Relaxed structures: Pm-3m HoTl(110) on I4/mmm HfH2(101)

5 cells of HoTl(110) on 10 of HfH2(101), with [1-12] along [15-1]; the film is strained by +0.1% and −3.4% in the plane and +2.2% along its normal. The learned potential PET-MAD placed the film on the substrate, for up to three pairs of terminations. DFT then relaxed up to 6 Å on each side of the interface, with the rest of the substrate held and the rest of the film rigid, and the same atoms of each slab alone.

The interface (80 H, 40 Hf, 25 Ho and 25 Tl atoms), relaxed in r2SCAN+rVV10:
170
Lattice="-6.9117 -5.8513 0 9.3626 -5.8513 0 0 0 36" pbc="T T F"
H 3.441 -10.287 6.515
H -1.241 -7.361 6.515
H 2.014 -7.361 6.515
H 5.269 -7.361 6.515
H -2.667 -4.435 6.515
H 0.588 -4.435 6.515
H 3.843 -4.435 6.515
H 7.097 -4.435 6.515
H -0.839 -1.51 6.515
H 2.416 -1.51 6.515
Hf 1.841 -9.292 7.327
Hf 5.095 -9.292 7.327
Hf -2.841 -6.366 7.327
Hf 0.414 -6.366 7.327
Hf 3.669 -6.366 7.327
Hf 6.924 -6.366 7.327
Hf -1.012 -3.441 7.327
Hf 2.243 -3.441 7.327
Hf 5.497 -3.441 7.327
Hf 0.816 -0.515 7.327
H 0.194 -8.266 8.013
H 3.449 -8.266 8.013
H -4.487 -5.34 8.013
H -1.232 -5.34 8.013
H 2.023 -5.34 8.013
H 5.278 -5.34 8.013
H 8.533 -5.34 8.013
H -2.658 -2.415 8.013
H 0.596 -2.415 8.013
H 3.851 -2.415 8.013
H 1.609 -9.146 9.344
H 4.864 -9.146 9.344
H -3.072 -6.221 9.344
H 0.183 -6.221 9.344
H 3.438 -6.221 9.344
H 6.693 -6.221 9.344
H -1.244 -3.295 9.344
H 2.011 -3.295 9.344
H 5.266 -3.295 9.344
H 0.585 -0.37 9.344
Hf -0.02 -8.129 10.079
Hf 3.235 -8.129 10.079
Hf 6.49 -8.129 10.079
Hf -4.701 -5.203 10.079
Hf -1.446 -5.203 10.079
Hf 1.809 -5.203 10.079
Hf 5.064 -5.203 10.079
Hf 8.318 -5.203 10.079
Hf 0.382 -2.277 10.079
Hf 3.637 -2.277 10.079
H 3.039 -10.038 10.749
H -1.643 -7.113 10.749
H 1.612 -7.113 10.749
H 4.867 -7.113 10.749
H -3.069 -4.187 10.749
H 0.186 -4.187 10.749
H 3.441 -4.187 10.749
H 6.696 -4.187 10.749
H -1.241 -1.261 10.749
H 2.014 -1.261 10.749
H 1.197 -10.916 12.115
H -3.502 -7.978 12.111
H -0.235 -7.977 12.105
H 3.04 -7.996 12.106
H 6.29 -7.995 12.108
H -4.914 -5.081 12.111
H -1.669 -5.076 12.11
H 1.593 -5.05 12.104
H 4.853 -5.056 12.112
H 0.161 -2.153 12.105
Hf -0.447 -9.877 12.782
Hf 2.827 -9.918 12.795
Hf -1.886 -6.97 12.789
Hf 1.388 -6.951 12.761
Hf 4.662 -6.957 12.784
Hf 7.909 -6.959 12.807
Hf -3.304 -4.058 12.781
Hf -0.059 -4.057 12.787
Hf 3.207 -4.023 12.776
Hf 1.756 -1.121 12.803
H 1.219 -8.891 13.433
H 4.466 -8.886 13.471
H -3.501 -5.984 13.491
H -0.236 -5.974 13.483
H 3.041 -5.952 13.463
H 6.306 -5.939 13.482
H -1.671 -3.044 13.49
H 1.587 -3.046 13.471
H 4.842 -3.037 13.52
H 0.167 -0.104 13.559
H -0.51 -9.719 14.783
H -2.033 -6.942 14.835
H 1.267 -6.815 14.778
H 4.593 -6.843 14.825
H -3.436 -4.06 14.794
H -0.292 -4.061 14.83
H 3.056 -3.938 14.825
H 1.582 -1.125 14.843
H 2.766 -9.834 14.876
H 7.793 -6.864 14.861
Hf 1.168 -8.693 15.447
Hf 4.428 -8.78 15.528
Hf 2.933 -5.865 15.508
Hf 1.305 -3.078 15.495
Hf -1.877 -2.988 15.55
Hf -2.172 -8.803 15.601
Hf -3.677 -6.011 15.56
Hf -0.422 -5.964 15.57
Hf 6.222 -5.736 15.554
Hf 0.06 -0.052 15.707
H 4.564 -4.866 15.839
H 2.826 -7.756 15.875
H -2.059 -4.935 16.09
H -0.191 -1.991 16.139
H -0.459 -7.911 16.181
H 6.018 -7.654 16.238
H 2.966 -2.118 16.243
H 0.932 -10.529 16.311
H 1.256 -5.04 16.271
H -5.112 -4.839 16.332
Tl 3.02 -8.334 18.229
Tl -1.858 -6.825 18.209
Ho 0.133 -9.542 18.322
Tl 4.146 -4.79 18.257
Tl -0.825 -3.482 18.336
Ho 6.11 -7.261 18.358
Ho 1.168 -5.815 18.421
Ho -4.086 -4.588 18.37
Ho 2.226 -2.179 18.383
Tl -0.173 -0.159 18.719
Ho 3.624 -6.508 21.026
Ho -1.525 -5.378 21.019
Ho 4.538 -2.992 20.993
Ho 2.72 -9.982 21.137
Tl 0.583 -7.675 21.148
Tl 6.616 -5.361 21.142
Tl 5.731 -8.866 21.156
Tl -4.535 -6.489 21.179
Tl 1.58 -4.15 21.152
Ho -0.648 -1.927 21.159
Ho 0.072 -9.41 23.816
Tl 3.082 -8.24 23.816
Tl -2.045 -7.069 23.816
Ho 6.092 -7.069 23.816
Ho 0.964 -5.899 23.816
Tl 9.102 -5.899 23.816
Ho -4.163 -4.729 23.816
Tl 3.974 -4.729 23.816
Tl -1.153 -3.558 23.816
Ho 1.857 -2.388 23.816
Ho 2.639 -9.995 26.533
Tl 5.652 -8.826 26.546
Tl 0.524 -7.656 26.546
Tl -4.603 -6.486 26.546
Ho 3.531 -6.484 26.533
Ho -1.596 -5.314 26.533
Tl 6.544 -5.316 26.546
Tl 1.417 -4.145 26.546
Ho 4.423 -2.973 26.533
Ho -0.704 -1.803 26.533
Ho 0.068 -9.425 29.28
Ho 6.087 -7.084 29.28
Ho 0.96 -5.914 29.28
Ho -4.167 -4.744 29.28
Ho 1.852 -2.403 29.28
Tl 3.08 -8.252 29.397
Tl -2.048 -7.082 29.397
Tl 9.099 -5.912 29.397
Tl 3.972 -4.742 29.397
Tl -1.155 -3.571 29.397

The strained slab of Pm-3m HoTl(110) alone (25 Ho and 25 Tl atoms), relaxed in r2SCAN+rVV10:
50
Lattice="-6.9117 -5.8513 0 9.3626 -5.8513 0 0 0 25.6" pbc="T T F"
Tl 3.153 -8.281 7.23
Tl -1.974 -7.11 7.231
Tl 9.173 -5.941 7.23
Tl 4.046 -4.771 7.231
Tl -1.081 -3.6 7.23
Ho 0.117 -9.452 7.377
Ho 6.137 -7.111 7.377
Ho 1.01 -5.941 7.378
Ho -4.118 -4.771 7.378
Ho 1.902 -2.43 7.378
Ho 2.491 -9.977 10.086
Tl 5.502 -8.808 10.082
Tl 0.374 -7.638 10.081
Tl -4.753 -6.467 10.082
Ho 3.383 -6.467 10.086
Ho -1.744 -5.296 10.086
Tl 6.393 -5.298 10.081
Tl 1.266 -4.128 10.082
Ho 4.276 -2.956 10.086
Ho -0.851 -1.785 10.085
Ho -0.205 -9.352 12.782
Tl 2.804 -8.182 12.782
Tl -2.323 -7.011 12.782
Ho 5.814 -7.011 12.782
Ho 0.687 -5.841 12.782
Tl 8.824 -5.841 12.782
Ho -4.44 -4.671 12.782
Tl 3.697 -4.671 12.782
Tl -1.431 -3.5 12.782
Ho 1.579 -2.33 12.782
Ho 2.361 -9.937 15.499
Tl 5.374 -8.768 15.512
Tl 0.247 -7.598 15.512
Tl -4.881 -6.428 15.512
Ho 3.253 -6.426 15.499
Ho -1.874 -5.256 15.499
Tl 6.266 -5.258 15.512
Tl 1.139 -4.087 15.512
Ho 4.146 -2.915 15.499
Ho -0.982 -1.745 15.499
Ho -0.21 -9.367 18.245
Ho 5.81 -7.026 18.245
Ho 0.683 -5.856 18.245
Ho -4.445 -4.686 18.245
Ho 1.575 -2.345 18.245
Tl 2.802 -8.194 18.363
Tl -2.325 -7.024 18.363
Tl 8.822 -5.854 18.363
Tl 3.694 -4.684 18.363
Tl -1.433 -3.513 18.363
